Relaxed structures from a DFT study of interstitial O in amorphous Ga-Zn oxide (Ga:Zn = 2:1)

They can include metastable forms and reference structures, such as a clean host or a free molecule. Learned potentials proposed many of the starting structures, and made any amorphous part.

A periodic cell (Ga48O97Zn24), relaxed in r2SCAN:
169
Lattice="12.9388 0 0 0 12.9388 0 0 0 12.9388" pbc="T T T"
Zn 0.522 2.961 0.076
O 1.344 8.832 0.086
O 7.463 1.253 0.187
O 3.801 5.413 0.237
Ga 5.422 4.509 0.269
O 8.958 4.748 0.41
O 4.283 8.31 0.416
Zn 3.751 12.688 0.531
Ga 9.172 0.849 0.748
O 6.982 9.357 0.89
Ga 5.197 9.809 0.946
O 11.815 10.117 1.015
O 6.137 5.947 1.141
Ga 10.024 6.083 1.157
Ga 1.066 7.419 1.197
O 5.212 3.04 1.323
O 10.419 2.071 1.433
O 1.889 12.421 1.351
Ga 6.215 1.528 1.516
Ga 4.37 6.816 1.509
O 9.764 7.822 1.624
Ga 10.623 11.553 1.595
O 5.004 0.218 1.847
O 0.504 2.482 1.918
O 12.513 7.451 2.22
Zn 8.308 8.933 2.198
O 12.137 12.546 2.185
Ga 11.929 1.452 2.276
O 2.534 7.096 2.272
Ga 11.247 8.83 2.282
O 9.108 12.698 2.275
O 10.723 5.09 2.509
O 4.905 10.029 2.727
O 9.865 10.213 2.658
Ga 0.874 11.856 2.797
O 2.823 4.368 2.907
Zn 6.62 5.616 2.979
O 7.156 1.6 3.164
Zn 4.393 3.421 3.186
Ga 1.244 3.51 3.239
O 1.277 10.049 3.165
O 5.088 6.914 3.26
Zn 3.183 9.962 3.568
Ga 7.938 12.907 3.641
Zn 12.007 6.217 3.674
O 8.247 6.269 3.715
Ga 2.144 6.059 3.765
Zn 4.707 12.885 3.752
Ga 9.515 4.977 3.913
O 0.567 5.091 3.857
O 7.692 9.158 4.022
O 11.85 1.74 4.109
O 5.941 4.183 4.07
Ga 6.17 10.174 4.071
O 11.573 9.008 4.197
O 6.505 11.953 4.207
O 3.376 11.704 4.424
O 4.696 1.796 4.533
Zn 10.058 1.907 4.497
O 0.825 12.586 4.509
O 8.938 3.382 4.586
Ga 0.439 9.141 4.604
Zn 9.86 9.926 4.579
Ga 6.503 2.569 4.659
O 1.481 2.673 4.873
Ga 4.693 6.945 5.011
O 1.195 7.489 5.01
O 9.003 0.426 5.072
O 10.759 5.75 5.094
Zn 7.704 7.537 5.093
O 4.006 8.765 5.17
Ga 0.342 1.234 5.256
O 3.197 5.928 5.349
O 5.267 9.476 5.573
Ga 2.151 11.732 5.796
O 0.926 10.284 5.987
O 6.15 6.819 6.081
O 9.128 10.702 6.116
Zn 3.674 1.682 6.161
O 7.045 2.327 6.398
Ga 1.151 3.572 6.527
Ga 9.847 6.248 6.542
O 9.17 7.959 6.468
O 2.041 0.533 6.638
Zn 8.741 3.314 6.585
Ga 1.974 6.618 6.619
Ga 9.063 12.462 6.645
O 12.729 2.26 6.804
O 8.329 5.181 6.754
O 0.606 5.29 7.008
O 2.867 3.191 7.115
O 3.331 11.065 7.231
Zn 4.088 9.334 7.309
Ga 6.719 5.749 7.474
Ga 9.169 9.484 7.505
O 10.635 12.771 7.482
O 4.842 0.873 7.648
Zn 0.908 9.34 7.63
O 2.392 8.119 7.684
O 7.577 12.65 7.761
Ga 6.623 1.33 7.873
O 9.824 2.485 7.868
Ga 11.427 1.496 8.005
O 10.635 5.659 8.099
O 5.654 4.467 8.238
O 2.985 5.728 8.214
O 12.635 7.792 8.232
Ga 1.521 0.782 8.431
Ga 3.81 4.122 8.374
Ga 12.442 5.993 8.38
Ga 4.105 12.285 8.353
O 12.79 0.163 8.509
O 7.693 9.804 8.539
O 10.628 10.04 8.481
O 4.872 8.105 8.556
Ga 11.648 11.656 8.731
O 7.562 6.688 8.862
Ga 3.353 7.275 9.135
O 0.152 10.36 9.095
Ga 7.242 11.463 9.176
Ga 9.284 6.19 9.339
Zn 6.624 8.32 9.267
Ga 11.73 8.865 9.432
O 2.661 12.66 9.444
O 7.146 2.02 9.541
O 1.503 2.292 9.488
O 5.379 11.491 9.462
Zn 9.584 2.958 9.742
O 11.5 2.161 9.815
O 10.227 7.655 9.878
O 4.096 3.228 10.023
Zn 6.063 3.561 9.987
O 12.819 5.313 10.047
Zn 1.731 11.029 10.093
Zn 0.032 3.343 10.248
O 9.039 4.714 10.409
O 10.954 12.201 10.371
O 3.181 9.753 10.48
O 7.902 12.106 10.725
Ga 2.762 2.263 10.86
O 2.872 6.858 10.851
Ga 4.825 10.449 10.92
O 6.205 9.207 10.975
Zn 7.759 1.036 11.141
Ga 11.239 0.852 11.237
O 11.87 8.969 11.286
Zn 9.559 11.323 11.384
O 9.626 1.844 11.617
O 6.435 4.411 11.67
Ga 10.185 8.064 11.697
O 1.853 3.676 11.753
Ga 12.354 5.649 11.825
O 8.278 7.144 11.848
O 0.765 11.389 11.765
Ga 8.014 5.324 11.888
Ga 2.463 5.423 11.957
Zn 2.927 8.516 11.961
O 9.181 9.571 12.004
O 2.738 0.902 12.122
O 11.962 3.892 12.192
Ga 7.506 8.803 12.178
O 12.724 1.177 12.339
O 10.991 6.605 12.538
Ga 12.901 9.913 12.489
O 4.672 11.102 12.656
Ga 1.151 12.931 12.658
O 0.924 6.042 12.835
Zn 10.242 3.363 12.893
O 10.207 12.43 12.918

A periodic cell (Ga48O97Zn24), relaxed in HSE06:
169
Lattice="12.9388 0 0 0 12.9388 0 0 0 12.9388" pbc="T T T"
O 10.178 12.412 0.012
Zn 0.512 2.96 0.072
O 1.333 8.808 0.077
O 7.487 1.253 0.207
O 3.802 5.405 0.221
Ga 5.426 4.513 0.261
O 8.969 4.757 0.394
O 4.281 8.307 0.424
Zn 3.758 12.69 0.526
Ga 9.173 0.827 0.793
O 6.986 9.347 0.88
Ga 5.206 9.798 0.946
O 11.819 10.11 1.018
O 6.121 5.943 1.15
Ga 10.027 6.087 1.15
Ga 1.059 7.402 1.189
O 5.231 3.043 1.312
O 10.429 2.055 1.426
O 1.892 12.435 1.351
Ga 6.228 1.535 1.521
Ga 4.364 6.806 1.504
O 9.77 7.817 1.636
Ga 10.639 11.546 1.608
O 5.005 0.24 1.841
O 0.498 2.487 1.919
O 12.514 7.448 2.215
Zn 8.315 8.943 2.193
O 12.15 12.542 2.183
Ga 11.936 1.444 2.275
O 2.525 7.071 2.257
Ga 11.252 8.826 2.282
O 9.129 12.707 2.327
O 10.707 5.098 2.508
O 4.918 10.031 2.723
O 9.873 10.212 2.659
Ga 0.889 11.861 2.799
O 2.821 4.354 2.915
Zn 6.606 5.609 2.989
O 7.147 1.6 3.182
Zn 4.394 3.405 3.171
Ga 1.242 3.506 3.239
O 1.29 10.058 3.167
O 5.065 6.898 3.261
Zn 3.198 9.97 3.571
Zn 12.009 6.204 3.664
O 8.232 6.256 3.726
Zn 4.712 12.883 3.745
Ga 7.934 12.915 3.667
O 0.573 5.09 3.844
Ga 2.15 6.049 3.757
Ga 9.514 4.984 3.92
O 7.691 9.159 4.017
O 11.848 1.717 4.104
O 5.932 4.166 4.07
Ga 6.176 10.173 4.07
O 11.59 9.022 4.187
O 6.506 11.949 4.204
O 3.372 11.71 4.421
O 4.684 1.788 4.541
Zn 10.059 1.896 4.497
O 0.828 12.59 4.509
O 8.972 3.39 4.601
Ga 0.451 9.143 4.596
Zn 9.885 9.934 4.581
Ga 6.473 2.558 4.675
O 1.465 2.679 4.875
Ga 4.692 6.939 5.011
O 1.19 7.489 5.006
O 8.99 0.435 5.099
O 10.749 5.777 5.088
Zn 7.704 7.542 5.093
O 4.042 8.768 5.169
Ga 0.341 1.235 5.251
O 3.189 5.941 5.344
O 5.266 9.476 5.563
Ga 2.154 11.734 5.794
O 0.938 10.281 5.98
O 6.146 6.816 6.08
O 9.149 10.708 6.12
Zn 3.669 1.677 6.178
O 7.031 2.328 6.407
Ga 1.146 3.567 6.531
Ga 9.842 6.258 6.54
O 9.167 7.966 6.474
O 2.037 0.528 6.64
Zn 8.727 3.32 6.588
Ga 1.963 6.619 6.609
Ga 9.057 12.461 6.659
O 12.727 2.255 6.796
O 8.33 5.192 6.765
O 0.605 5.286 7.013
O 2.864 3.2 7.111
O 3.343 11.069 7.22
Zn 4.072 9.328 7.303
Ga 6.72 5.756 7.476
Ga 9.17 9.492 7.507
O 10.607 12.778 7.52
Zn 0.894 9.339 7.625
O 4.838 0.862 7.653
O 2.38 8.111 7.682
O 7.567 12.649 7.763
Ga 6.612 1.325 7.88
O 9.837 2.506 7.868
Ga 11.425 1.499 7.998
O 10.631 5.684 8.094
O 5.649 4.484 8.241
O 2.981 5.727 8.204
O 12.631 7.795 8.242
Ga 1.513 0.764 8.43
Ga 3.81 4.128 8.367
Ga 12.437 5.999 8.378
Ga 4.102 12.277 8.356
O 12.781 0.157 8.482
O 7.692 9.815 8.532
O 10.626 10.043 8.486
O 4.855 8.109 8.56
Ga 11.639 11.661 8.748
O 7.56 6.702 8.857
Ga 3.345 7.266 9.126
O 0.147 10.362 9.095
Ga 7.235 11.466 9.177
Ga 9.278 6.207 9.332
Zn 6.611 8.333 9.256
Ga 11.73 8.873 9.435
O 2.652 12.643 9.433
O 1.512 2.273 9.481
O 5.376 11.492 9.469
O 7.108 2.006 9.551
Zn 9.621 2.982 9.741
O 11.528 2.168 9.801
O 10.23 7.658 9.878
O 4.084 3.236 10.015
Zn 6.049 3.562 9.988
O 12.805 5.316 10.042
Zn 1.727 11.019 10.107
Zn 0.058 3.352 10.238
O 9.039 4.73 10.395
O 10.972 12.206 10.396
O 3.188 9.761 10.501
O 7.907 12.109 10.715
O 2.87 6.848 10.842
Ga 2.761 2.263 10.853
Ga 4.831 10.451 10.929
O 6.21 9.211 10.975
Zn 7.774 1.037 11.143
Ga 11.252 0.875 11.215
O 11.869 8.975 11.285
Zn 9.554 11.334 11.4
O 9.638 1.851 11.583
O 1.845 3.675 11.738
O 6.441 4.421 11.668
Ga 10.189 8.066 11.691
Ga 12.348 5.643 11.821
O 8.28 7.143 11.846
O 0.774 11.379 11.785
Ga 8.022 5.327 11.876
Ga 2.46 5.419 11.951
Zn 2.928 8.505 11.961
O 9.182 9.566 11.994
O 2.739 0.901 12.109
O 11.955 3.893 12.193
Ga 7.512 8.801 12.171
O 12.728 1.171 12.332
O 10.995 6.611 12.534
Ga 12.902 9.904 12.495
O 4.685 11.098 12.664
Ga 1.156 12.93 12.655
O 0.92 6.032 12.824
Zn 10.233 3.347 12.892

A periodic cell (Ga48O97Zn24, charge -1, net moment 1 μB), relaxed in r2SCAN:
169
Lattice="12.9388 0 0 0 12.9388 0 0 0 12.9388" pbc="T T T"
Zn 0.546 2.962 0.068
O 1.325 8.815 0.092
O 7.478 1.222 0.171
O 3.847 5.438 0.194
Ga 5.46 4.524 0.277
O 9.005 4.765 0.411
O 4.286 8.358 0.429
Zn 3.752 12.703 0.539
Ga 9.209 0.872 0.7
O 6.963 9.344 0.867
Ga 5.2 9.843 1.022
O 11.812 10.121 1.006
O 6.166 5.961 1.174
Ga 10.11 6.073 1.188
Ga 1.02 7.407 1.215
O 5.255 3.019 1.274
O 1.896 12.414 1.348
O 10.444 2.082 1.418
Ga 6.251 1.508 1.505
Ga 4.407 6.839 1.462
O 9.758 7.812 1.592
Ga 10.626 11.556 1.566
O 4.997 0.246 1.861
O 0.495 2.431 1.896
O 2.541 7.048 2.196
Zn 8.28 8.896 2.154
O 12.146 12.528 2.187
Ga 11.918 1.425 2.283
O 12.488 7.485 2.258
Ga 11.209 8.848 2.271
O 9.17 12.749 2.251
O 10.798 5.084 2.522
O 9.786 10.232 2.566
O 2.847 4.131 2.783
O 4.951 9.975 2.825
Ga 0.894 11.854 2.801
Zn 6.596 5.592 3.049
Zn 4.442 3.259 3.142
O 7.193 1.606 3.151
Ga 1.172 3.463 3.23
O 1.277 10.068 3.229
O 4.913 6.704 3.285
Ga 2.412 5.8 3.529
Ga 7.994 12.917 3.612
O 0.675 5.155 3.673
Zn 3.206 9.884 3.713
O 8.236 6.252 3.756
Zn 4.743 12.819 3.755
Ga 9.598 5.031 3.898
O 5.929 4.101 4.048
Zn 12.245 6.454 3.984
O 7.734 9.129 3.996
O 11.877 1.746 4.114
O 6.563 11.958 4.144
O 11.473 9.142 4.163
Ga 6.207 10.169 4.209
O 4.723 1.727 4.55
Zn 10.088 1.943 4.517
Zn 9.695 9.94 4.501
O 3.406 11.683 4.473
O 0.872 12.629 4.491
O 9.01 3.438 4.606
Ga 6.518 2.52 4.671
Ga 0.311 9.287 4.656
O 1.461 2.723 4.892
Ga 4.571 7.044 5.039
O 9.036 0.443 5.061
O 10.793 5.822 5.113
O 0.68 7.547 5.15
Zn 7.636 7.537 5.121
O 3.734 8.677 5.184
Ga 0.367 1.247 5.281
O 3.036 5.966 5.284
Ga 2.155 11.74 5.82
O 5.734 9.603 5.883
O 6.072 6.732 6.031
O 0.846 10.383 6.047
O 9.088 10.72 6.105
Zn 3.704 1.643 6.179
O 7.074 2.304 6.402
Ga 1.753 6.705 6.445
Ga 9.825 6.268 6.544
O 9.109 7.96 6.491
O 2.031 0.547 6.641
Zn 8.752 3.339 6.581
Ga 1.19 3.579 6.575
Ga 9.077 12.476 6.636
O 12.749 2.266 6.83
O 8.315 5.195 6.776
O 0.561 5.278 6.994
O 2.897 3.145 7.131
Zn 4.142 9.294 7.057
O 3.279 11.024 7.267
O 10.67 12.777 7.443
Ga 6.682 5.744 7.464
Ga 9.145 9.502 7.492
O 4.865 0.821 7.641
O 2.32 8.036 7.624
Zn 0.933 9.347 7.649
O 7.611 12.655 7.78
Ga 6.634 1.319 7.881
O 9.829 2.485 7.859
Ga 11.434 1.501 8.009
O 10.608 5.675 8.104
O 5.674 4.424 8.241
O 2.952 5.63 8.279
O 12.611 7.796 8.254
Ga 1.529 0.798 8.44
Ga 3.829 4.082 8.408
Ga 12.42 6 8.382
Ga 4.103 12.235 8.356
O 12.798 0.177 8.545
O 4.798 8.124 8.5
O 10.623 10.051 8.451
O 7.707 9.802 8.581
Ga 11.658 11.657 8.708
O 7.506 6.701 8.857
Ga 3.312 7.227 9.054
O 0.145 10.365 9.102
Zn 6.538 8.347 9.206
Ga 7.24 11.461 9.184
Ga 9.237 6.22 9.324
Ga 11.702 8.874 9.429
O 2.671 12.679 9.445
O 7.175 2.024 9.539
O 1.512 2.306 9.502
O 5.385 11.514 9.498
Zn 9.585 2.979 9.729
O 11.486 2.17 9.818
O 10.197 7.67 9.879
O 4.145 3.154 10.035
Zn 6.096 3.567 10.003
O 12.815 5.306 10.035
Zn 1.72 11.055 10.094
Zn 0.03 3.34 10.251
O 10.93 12.213 10.333
O 9.036 4.73 10.394
O 3.166 9.824 10.548
O 7.902 12.102 10.734
O 2.865 6.891 10.828
Ga 2.776 2.26 10.875
O 6.175 9.201 10.955
Ga 4.825 10.472 10.961
Zn 7.769 1.031 11.128
Ga 11.24 0.843 11.232
O 11.843 8.985 11.282
Zn 9.567 11.313 11.366
O 9.634 1.846 11.637
O 6.471 4.422 11.68
Ga 10.165 8.061 11.706
O 1.891 3.689 11.764
Ga 12.37 5.656 11.809
O 8.276 7.154 11.836
O 0.739 11.395 11.767
Ga 8.051 5.334 11.9
Ga 2.479 5.453 11.936
Zn 2.918 8.523 11.962
O 9.163 9.577 11.999
O 2.734 0.899 12.133
Ga 7.483 8.809 12.148
O 11.99 3.893 12.177
O 12.737 1.183 12.313
O 11.012 6.61 12.529
Ga 12.896 9.905 12.485
O 4.709 11.13 12.706
Ga 1.146 12.927 12.663
O 0.931 6.041 12.827
Zn 10.277 3.382 12.898
O 10.24 12.439 12.883

A periodic cell (Ga48O97Zn24, charge -1, net moment 1 μB), relaxed in HSE06:
169
Lattice="12.9388 0 0 0 12.9388 0 0 0 12.9388" pbc="T T T"
Zn 0.537 2.972 0.066
O 1.288 8.796 0.084
O 7.507 1.215 0.189
O 3.845 5.427 0.156
Ga 5.47 4.547 0.274
O 9.005 4.779 0.384
O 4.282 8.364 0.428
Zn 3.757 12.713 0.537
Ga 9.221 0.858 0.735
O 6.962 9.344 0.849
Ga 5.205 9.834 1.02
O 11.799 10.121 1.008
O 6.117 5.987 1.213
Ga 10.103 6.082 1.177
Ga 0.986 7.385 1.201
O 5.313 3.043 1.275
O 10.457 2.074 1.411
Ga 4.361 6.828 1.432
O 1.9 12.432 1.351
Ga 6.274 1.518 1.508
O 9.749 7.806 1.617
Ga 10.638 11.559 1.584
O 4.991 0.289 1.856
O 0.483 2.466 1.904
O 2.516 7.034 2.139
Zn 8.275 8.913 2.141
O 12.463 7.486 2.247
O 12.162 12.535 2.185
Ga 11.931 1.43 2.285
Ga 11.196 8.852 2.268
O 9.206 12.773 2.303
O 10.77 5.069 2.498
O 9.764 10.242 2.556
O 2.874 4.089 2.767
O 4.962 9.936 2.825
Ga 0.911 11.871 2.808
Zn 4.457 3.207 3.137
Zn 6.536 5.552 3.072
O 7.192 1.597 3.169
Ga 1.183 3.502 3.223
O 1.284 10.088 3.237
O 4.701 6.519 3.31
Ga 2.555 5.785 3.492
O 0.764 5.209 3.644
Ga 7.995 12.914 3.628
Zn 3.214 9.876 3.728
Zn 4.749 12.809 3.744
O 8.192 6.213 3.751
Ga 9.589 5.031 3.885
Zn 12.28 6.44 3.966
O 7.721 9.111 3.99
O 11.87 1.725 4.114
O 5.918 4.061 4.08
O 11.472 9.206 4.139
O 6.567 11.936 4.109
Ga 6.208 10.155 4.206
Zn 10.081 1.921 4.513
Zn 9.688 9.953 4.494
O 3.406 11.68 4.467
O 0.886 12.648 4.493
O 4.729 1.696 4.566
O 9.046 3.442 4.62
Ga 0.294 9.329 4.649
Ga 6.506 2.487 4.697
O 1.439 2.753 4.885
O 9.011 0.445 5.087
O 10.781 5.858 5.073
Ga 4.55 7.011 5.076
Zn 7.66 7.517 5.115
O 0.612 7.593 5.162
O 3.816 8.678 5.181
Ga 0.371 1.267 5.269
O 3.001 5.972 5.321
Ga 2.166 11.749 5.82
O 5.757 9.657 5.912
O 6.076 6.724 6.022
O 0.864 10.39 6.047
O 9.094 10.723 6.11
Zn 3.718 1.635 6.202
O 7.077 2.297 6.421
Ga 1.688 6.732 6.396
Ga 9.841 6.275 6.525
O 9.118 7.963 6.489
O 2.048 0.548 6.643
Zn 8.749 3.346 6.585
Ga 1.21 3.59 6.576
Ga 9.075 12.472 6.654
O 12.771 2.268 6.829
O 8.328 5.209 6.781
O 0.558 5.284 6.992
O 2.918 3.161 7.116
Zn 4.119 9.28 7.068
O 3.291 11.027 7.262
Ga 6.69 5.742 7.463
Ga 9.143 9.503 7.492
O 10.655 12.787 7.469
O 2.303 7.995 7.614
Zn 0.928 9.339 7.644
O 4.876 0.807 7.655
O 7.61 12.65 7.792
Ga 6.637 1.31 7.9
O 9.857 2.51 7.858
Ga 11.447 1.509 8
O 10.618 5.701 8.086
O 5.676 4.435 8.249
O 12.611 7.802 8.266
Ga 1.529 0.788 8.432
Ga 3.84 4.059 8.427
O 2.91 5.563 8.413
Ga 12.427 6.008 8.383
Ga 4.104 12.228 8.365
O 12.798 0.173 8.517
O 4.769 8.1 8.503
O 10.618 10.059 8.452
O 7.699 9.801 8.571
Ga 11.654 11.666 8.72
O 7.505 6.712 8.844
Ga 3.29 7.192 9.057
O 0.141 10.369 9.097
Zn 6.514 8.349 9.197
Ga 7.236 11.453 9.188
Ga 9.238 6.234 9.294
Ga 11.699 8.887 9.425
O 2.664 12.669 9.437
O 1.534 2.294 9.488
O 5.385 11.514 9.508
O 7.166 2.015 9.552
Zn 9.628 2.994 9.73
O 11.524 2.177 9.806
O 10.195 7.674 9.865
O 4.166 3.107 10.034
Zn 6.101 3.565 10.013
O 12.791 5.308 10.032
Zn 1.711 11.057 10.109
Zn 0.07 3.352 10.239
O 9.039 4.747 10.363
O 10.951 12.222 10.353
O 3.169 9.851 10.576
O 7.909 12.097 10.727
O 2.837 6.915 10.84
Ga 2.781 2.253 10.87
O 6.174 9.209 10.95
Ga 4.828 10.482 10.976
Zn 7.794 1.024 11.133
Ga 11.258 0.868 11.214
O 11.828 9 11.274
Zn 9.57 11.327 11.382
O 9.65 1.853 11.607
O 1.881 3.689 11.738
O 6.477 4.455 11.681
Ga 10.159 8.065 11.684
Ga 12.348 5.648 11.803
O 8.273 7.161 11.827
O 0.737 11.391 11.787
Ga 8.068 5.344 11.868
Ga 2.462 5.458 11.916
Zn 2.897 8.538 11.97
O 9.16 9.575 11.983
O 2.731 0.896 12.126
Ga 7.484 8.816 12.133
O 11.978 3.893 12.176
O 12.742 1.183 12.312
O 11.005 6.623 12.52
Ga 12.879 9.903 12.488
O 4.723 11.134 12.72
Ga 1.147 12.928 12.666
O 0.911 6.024 12.812
Zn 10.271 3.376 12.906
O 10.222 12.428 12.911

A periodic cell (Ga48O97Zn24, charge -2), relaxed in r2SCAN:
169
Lattice="12.9388 0 0 0 12.9388 0 0 0 12.9388" pbc="T T T"
O 10.069 12.349 0.141
O 7.572 1.156 0.224
Ga 5.356 4.346 0.234
O 4.24 8.376 0.19
O 1.184 8.841 0.236
O 9.023 4.801 0.433
Zn 3.74 12.68 0.525
Ga 9.35 1.015 0.719
O 6.875 9.25 0.882
Ga 4.255 6.737 0.973
Ga 5.108 9.767 1.036
Ga 1.075 7.231 1.148
O 11.606 10.166 1.122
O 5.237 2.811 1.188
Ga 10.085 6.128 1.229
O 10.634 2.253 1.262
O 5.841 5.808 1.289
O 1.922 12.424 1.403
Ga 6.292 1.335 1.519
O 9.774 7.907 1.718
O 0.616 2.526 1.835
Ga 10.593 11.684 1.783
O 4.991 0.111 1.873
O 2.692 6.934 1.993
Zn 8.283 9.066 2.131
Ga 12.019 1.544 2.223
O 12.564 7.407 2.234
O 12.231 12.612 2.167
Ga 11.357 8.742 2.252
O 9.555 0.339 2.523
O 10.827 5.157 2.547
O 3.068 4.08 2.737
O 4.82 9.702 2.842
O 9.182 10.818 2.76
Ga 0.939 11.938 2.882
Zn 4.505 2.968 3.118
Ga 1.322 3.606 3.121
O 7.198 1.24 3.164
Zn 6.393 5.505 3.179
O 1.16 10.124 3.277
O 0.958 5.347 3.445
Ga 2.912 5.799 3.501
Ga 8.141 12.489 3.533
O 4.71 6.51 3.623
O 8.165 6.053 3.723
Zn 3.079 9.689 3.809
Zn 4.779 12.624 3.767
O 6.038 3.803 3.931
Ga 9.575 4.88 3.874
Zn 12.273 6.244 3.906
O 11.852 1.865 4.043
O 7.718 8.921 4.01
O 11.331 9.43 3.982
Zn 9.942 1.606 4.104
O 6.567 11.681 4.073
Ga 6.144 9.924 4.193
O 9.048 3.237 4.488
Zn 9.509 9.864 4.507
O 3.393 11.505 4.481
O 0.945 12.777 4.538
O 4.77 1.526 4.563
Ga 6.617 2.252 4.634
Ga 0.138 9.423 4.681
O 1.442 2.916 4.862
O 8.975 0.215 5.082
O 10.79 5.668 5.088
Zn 7.723 7.319 5.149
Ga 0.311 1.44 5.212
Ga 4.763 7.384 5.219
O 0.27 7.658 5.157
O 3.066 8.244 5.197
O 2.813 5.634 5.422
O 5.484 9.088 5.664
Ga 2.175 11.758 5.843
O 6.155 6.518 6.1
Ga 1.747 7.064 6.072
O 0.819 10.408 6.107
Ga 1.871 4.181 6.187
O 9.104 10.575 6.198
Zn 3.878 1.619 6.266
O 7.12 2.203 6.397
Zn 8.853 3.173 6.43
O 9.168 7.824 6.533
Ga 9.912 6.129 6.568
O 2.296 0.501 6.694
Ga 9.139 12.345 6.683
O 12.881 1.897 6.942
O 8.423 5.023 6.85
O 0.768 5.445 7.007
O 3.199 3.286 7.08
Zn 4.054 9.24 7.104
O 3.304 10.977 7.303
Ga 6.776 5.567 7.535
O 10.747 12.644 7.479
Ga 9.141 9.364 7.574
O 4.993 0.768 7.696
O 2.248 7.896 7.693
Zn 0.908 9.333 7.721
O 9.819 2.326 7.797
Ga 6.765 1.237 7.912
O 7.693 12.552 7.853
Ga 11.441 1.408 8.003
O 10.732 5.63 8.133
Ga 1.371 0.932 8.249
Ga 12.566 6.051 8.329
O 12.535 7.865 8.255
O 5.745 4.322 8.393
Ga 4.036 12.279 8.399
O 4.727 7.955 8.466
Ga 3.928 3.876 8.645
O 7.628 9.682 8.567
O 10.523 10.022 8.619
Ga 11.623 11.62 8.842
O 12.801 0.136 8.889
O 7.568 6.614 8.89
Ga 3.212 7.158 9.133
Zn 6.476 8.214 9.184
O 0.111 10.347 9.183
Ga 7.21 11.35 9.214
O 1.587 2.405 9.336
Ga 9.32 6.134 9.317
O 3.114 5.297 9.438
O 2.603 12.841 9.416
Ga 11.677 8.861 9.517
O 5.354 11.491 9.499
O 7.393 1.971 9.556
Zn 9.489 2.896 9.627
O 11.493 2.265 9.76
O 10.206 7.596 9.946
O 12.918 5.402 10.017
O 4.311 2.716 10.071
Zn 0.12 3.413 10.14
Zn 6.186 3.391 10.107
Zn 1.612 11.28 10.128
O 9.083 4.668 10.421
O 10.85 12.239 10.438
O 3.077 10.044 10.573
Ga 2.742 2.05 10.774
O 2.481 7.229 10.809
O 7.836 11.986 10.788
O 6.115 9.155 10.908
Ga 4.794 10.478 10.977
Ga 11.335 0.934 11.115
Zn 7.859 0.912 11.182
Ga 2.476 5.42 11.393
O 11.749 9.028 11.374
Zn 9.528 11.316 11.508
O 9.683 1.805 11.649
O 1.896 3.599 11.601
Ga 10.098 8.047 11.743
O 6.538 4.3 11.753
Ga 12.385 5.713 11.781
Ga 8.062 5.294 11.893
O 8.221 7.12 11.918
Zn 2.672 8.76 11.944
O 0.639 11.397 11.872
O 9.077 9.542 12.039
O 2.684 0.8 12.14
O 12.02 3.942 12.069
Ga 7.395 8.785 12.135
O 12.739 1.215 12.31
O 3.891 5.375 12.616
O 11.022 6.648 12.591
Ga 12.769 9.939 12.607
Zn 10.307 3.477 12.732
O 1.006 5.956 12.72
O 4.726 11.102 12.738
Ga 1.09 12.928 12.758
Zn 0.593 3.044 12.925
